Relaxed structures: Fm-3m SrS(100) on Fddd InOF(101)

6 cells of SrS(100) on 2 of InOF(101), with [011] along [010]; the film is strained by −1.5% and −2.9% in the plane and +0.9% along its normal. The learned potential PET-MAD placed the film on the substrate, for up to three pairs of terminations. DFT then relaxed up to 6 Å on each side of the interface, with the rest of the substrate held and the rest of the film rigid, and the same atoms of each slab alone.

The interface (56 F, 56 In, 56 O, 36 S and 36 Sr atoms), relaxed in r2SCAN+rVV10:
240
Lattice="0 8.3899 0 -12.4115 0 0 0 0 50.4" pbc="T T F"
F -11.004 7.461 6.595
F -4.798 7.461 6.595
O -10.888 2.11 7.181
O -4.682 2.11 7.181
O -7.72 8.335 7.207
O -1.514 8.335 7.207
F -8.269 5.061 7.545
F -2.063 5.061 7.545
F -11.487 5.066 7.624
F -5.281 5.066 7.624
In -9.732 0.334 7.797
In -3.526 0.334 7.797
In -6.506 6.764 7.854
In -0.3 6.764 7.854
In -6.567 1.601 8.026
In -0.361 1.601 8.026
In -9.86 3.737 7.984
In -3.655 3.737 7.984
O -8.535 2.126 8.652
O -2.329 2.126 8.652
O -11.621 0.035 8.854
O -5.415 0.035 8.854
F -9.29 7.164 9.268
F -3.084 7.164 9.268
F -12.284 3.18 9.41
F -6.078 3.18 9.41
O -9.789 4.21 10.04
O -3.583 4.21 10.04
O -6.666 6.26 9.963
O -0.461 6.26 9.963
F -7.072 1.059 10.837
F -0.866 1.059 10.837
In -8.613 2.514 10.812
In -2.408 2.514 10.812
In -8.622 5.898 10.818
In -2.417 5.898 10.818
F -10.082 0.997 10.904
F -3.877 0.997 10.904
In -11.743 4.62 10.875
In -5.537 4.62 10.875
In -11.711 7.971 10.862
In -5.506 7.971 10.862
O -7.497 4.21 11.628
O -1.292 4.21 11.628
O -10.585 6.287 11.638
O -4.38 6.287 11.638
F -11.171 3.146 12.287
F -4.966 3.146 12.287
F -8.069 7.341 12.287
F -1.863 7.341 12.287
O -11.77 0 12.944
O -5.564 0 12.944
O -8.667 2.098 12.944
O -2.461 2.098 12.944
In -7.517 0.418 13.737
In -1.311 0.418 13.737
In -10.62 1.679 13.737
In -4.414 1.679 13.737
In -7.517 3.776 13.737
In -1.311 3.776 13.737
F -12.171 5.244 13.737
F -9.068 5.244 13.737
F -5.965 5.244 13.737
F -2.862 5.244 13.737
In -10.62 6.711 13.737
In -4.414 6.711 13.737
O -9.47 0 14.529
O -3.264 0 14.529
O -6.367 2.098 14.529
O -0.161 2.098 14.529
F -10.068 3.146 15.187
F -3.862 3.146 15.187
F -6.965 7.341 15.187
F -0.759 7.341 15.187
O -7.563 4.195 15.844
O -1.358 4.195 15.844
O -10.666 6.292 15.844
O -4.461 6.292 15.844
F -11.068 1.049 16.637
F -7.965 1.049 16.637
F -4.862 1.049 16.637
F -1.759 1.049 16.637
In -6.413 2.516 16.637
In -0.208 2.516 16.637
In -9.516 4.613 16.637
In -3.31 4.613 16.637
In -6.413 5.874 16.637
In -0.208 5.874 16.637
In -9.516 7.971 16.637
In -3.31 7.971 16.637
O -11.469 4.195 17.43
O -5.263 4.195 17.43
O -8.366 6.292 17.43
O -2.16 6.292 17.43
F -8.964 3.146 18.087
F -2.759 3.146 18.087
F -12.067 7.341 18.087
F -5.862 7.341 18.087
O -9.563 0 18.744
O -3.357 0 18.744
O -6.46 2.098 18.744
O -0.254 2.098 18.744
In -11.516 0.418 19.537
In -5.31 0.418 19.537
In -8.413 1.679 19.537
In -2.207 1.679 19.537
In -11.516 3.776 19.537
In -5.31 3.776 19.537
F -9.964 5.244 19.537
F -6.861 5.244 19.537
F -3.758 5.244 19.537
F -0.655 5.244 19.537
In -8.413 6.711 19.537
In -2.207 6.711 19.537
O -7.263 0 20.33
O -1.057 0 20.33
O -10.366 2.098 20.33
O -4.16 2.098 20.33
F -7.861 3.146 20.987
F -1.655 3.146 20.987
F -10.964 7.341 20.987
F -4.758 7.341 20.987
O -5.318 4.198 21.584
O -8.485 6.3 21.615
O -11.559 4.221 21.659
O -2.192 6.296 21.655
F -11.978 1.097 22.327
In -7.286 4.647 22.331
F -2.775 0.895 22.438
In -4.175 2.529 22.383
In -4.161 5.855 22.359
In -7.322 7.93 22.392
F -5.87 1.153 22.467
In -10.458 2.549 22.495
In -1.072 4.609 22.494
In -10.449 5.901 22.485
In -1.033 7.963 22.497
F -8.97 1.006 22.576
O -3.051 4.216 23.225
O -9.216 4.253 23.219
O -6.102 6.243 23.171
O -12.372 6.22 23.474
F -6.567 3.436 23.878
F -0.656 3.21 24.036
F -9.741 7.086 24.039
F -3.681 7.085 24.041
O -4.299 2.096 24.432
O -7.371 8.235 24.418
O -1.123 0.077 24.519
O -10.564 2.269 24.611
In -6.241 1.57 24.99
In -3.151 0.427 25.211
In -9.331 0.498 25.152
In -3.08 3.667 25.271
In -9.055 3.823 25.27
In -6.011 6.685 25.252
In -0.025 1.781 25.666
O -8.03 2.161 25.719
F -4.697 4.984 25.669
In -0.201 6.864 25.738
F -7.475 5.271 25.843
F -1.626 5.041 25.945
O -5.152 0.017 26.024
O -11.196 0.041 26.068
O -2.115 2.06 26.117
F -10.503 4.922 26.186
F -2.276 7.5 26.583
F -8.38 8.203 26.876
S -12.399 2.36 28.259
S -0.085 6.572 28.345
Sr -10.272 0.191 28.509
Sr -6.435 0.246 28.497
S -4.319 2.45 28.461
Sr -2.218 4.542 28.53
Sr -2.282 0.355 28.624
Sr -6.367 4.481 28.636
Sr -10.422 4.502 28.683
S -4.335 6.558 28.736
S -8.432 2.456 28.773
S -8.372 6.424 28.993
S -2.161 4.474 31.547
S -10.503 0.28 31.63
S -2.181 0.303 31.606
Sr -4.29 2.395 31.606
Sr -4.295 6.582 31.647
S -6.327 0.31 31.656
Sr -8.406 2.387 31.675
Sr -0.108 2.374 31.656
S -10.528 4.485 31.69
S -6.319 4.464 31.708
Sr -0.127 6.591 31.664
Sr -8.389 6.581 31.765
Sr -10.475 0.289 34.686
Sr -6.338 0.289 34.686
Sr -2.2 0.289 34.686
S -8.406 2.386 34.686
S -4.269 2.386 34.686
S -0.132 2.386 34.686
Sr -10.475 4.484 34.686
Sr -6.338 4.484 34.686
Sr -2.2 4.484 34.686
S -8.406 6.581 34.686
S -4.269 6.581 34.686
S -0.132 6.581 34.686
S -10.475 0.289 37.726
S -6.338 0.289 37.726
S -2.2 0.289 37.726
Sr -8.406 2.386 37.726
Sr -4.269 2.386 37.726
Sr -0.132 2.386 37.726
S -10.475 4.484 37.726
S -6.338 4.484 37.726
S -2.2 4.484 37.726
Sr -8.406 6.581 37.726
Sr -4.269 6.581 37.726
Sr -0.132 6.581 37.726
S -8.402 2.391 40.75
S -4.265 2.391 40.75
S -0.128 2.391 40.75
S -8.402 6.586 40.75
S -4.265 6.586 40.75
S -0.128 6.586 40.75
Sr -10.471 0.292 40.767
Sr -6.334 0.292 40.767
Sr -2.197 0.292 40.767
Sr -10.471 4.487 40.767
Sr -6.334 4.487 40.767
Sr -2.197 4.487 40.767
Sr -8.401 2.389 43.733
Sr -4.264 2.389 43.733
Sr -0.126 2.389 43.733
Sr -8.401 6.584 43.733
Sr -4.264 6.584 43.733
Sr -0.126 6.584 43.733
S -10.47 0.293 43.776
S -6.332 0.293 43.776
S -2.195 0.293 43.776
S -10.47 4.488 43.776
S -6.332 4.488 43.776
S -2.195 4.488 43.776

The strained slab of Fm-3m SrS(100) alone (36 S and 36 Sr atoms), relaxed in r2SCAN+rVV10:
72
Lattice="0 8.3899 0 -12.4115 0 0 0 0 28.8" pbc="T T F"
S -8.406 2.389 6.827
S -4.269 2.39 6.828
S -0.133 2.389 6.827
S -8.406 6.584 6.828
S -4.269 6.585 6.828
S -0.131 6.584 6.829
Sr -10.474 0.291 6.872
Sr -6.337 0.291 6.873
Sr -2.2 0.292 6.872
Sr -10.474 4.486 6.872
Sr -6.335 4.485 6.871
Sr -2.2 4.487 6.873
Sr -8.409 2.389 9.839
Sr -4.272 2.388 9.839
Sr -0.135 2.388 9.839
Sr -8.409 6.583 9.837
Sr -4.272 6.582 9.839
Sr -0.135 6.583 9.839
S -10.478 0.292 9.857
S -6.341 0.292 9.857
S -2.204 0.292 9.857
S -10.478 4.486 9.858
S -6.341 4.486 9.857
S -2.204 4.487 9.857
Sr -10.478 0.289 12.882
Sr -6.341 0.289 12.882
Sr -2.204 0.289 12.882
S -8.41 2.386 12.882
S -4.272 2.386 12.882
S -0.135 2.386 12.882
Sr -10.478 4.484 12.882
Sr -6.341 4.484 12.882
Sr -2.204 4.484 12.882
S -8.41 6.581 12.882
S -4.272 6.581 12.882
S -0.135 6.581 12.882
S -10.478 0.289 15.922
S -6.341 0.289 15.922
S -2.204 0.289 15.922
Sr -8.41 2.386 15.922
Sr -4.272 2.386 15.922
Sr -0.135 2.386 15.922
S -10.478 4.484 15.922
S -6.341 4.484 15.922
S -2.204 4.484 15.922
Sr -8.41 6.581 15.922
Sr -4.272 6.581 15.922
Sr -0.135 6.581 15.922
S -8.406 2.392 18.946
S -4.268 2.392 18.946
S -0.131 2.392 18.946
S -8.406 6.586 18.946
S -4.268 6.586 18.946
S -0.131 6.586 18.946
Sr -10.475 0.292 18.964
Sr -6.337 0.292 18.964
Sr -2.2 0.292 18.964
Sr -10.475 4.487 18.964
Sr -6.337 4.487 18.964
Sr -2.2 4.487 18.964
Sr -8.404 2.39 21.93
Sr -4.267 2.39 21.93
Sr -0.13 2.39 21.93
Sr -8.404 6.585 21.93
Sr -4.267 6.585 21.93
Sr -0.13 6.585 21.93
S -10.473 0.293 21.973
S -6.336 0.293 21.973
S -2.199 0.293 21.973
S -10.473 4.488 21.973
S -6.336 4.488 21.973
S -2.199 4.488 21.973
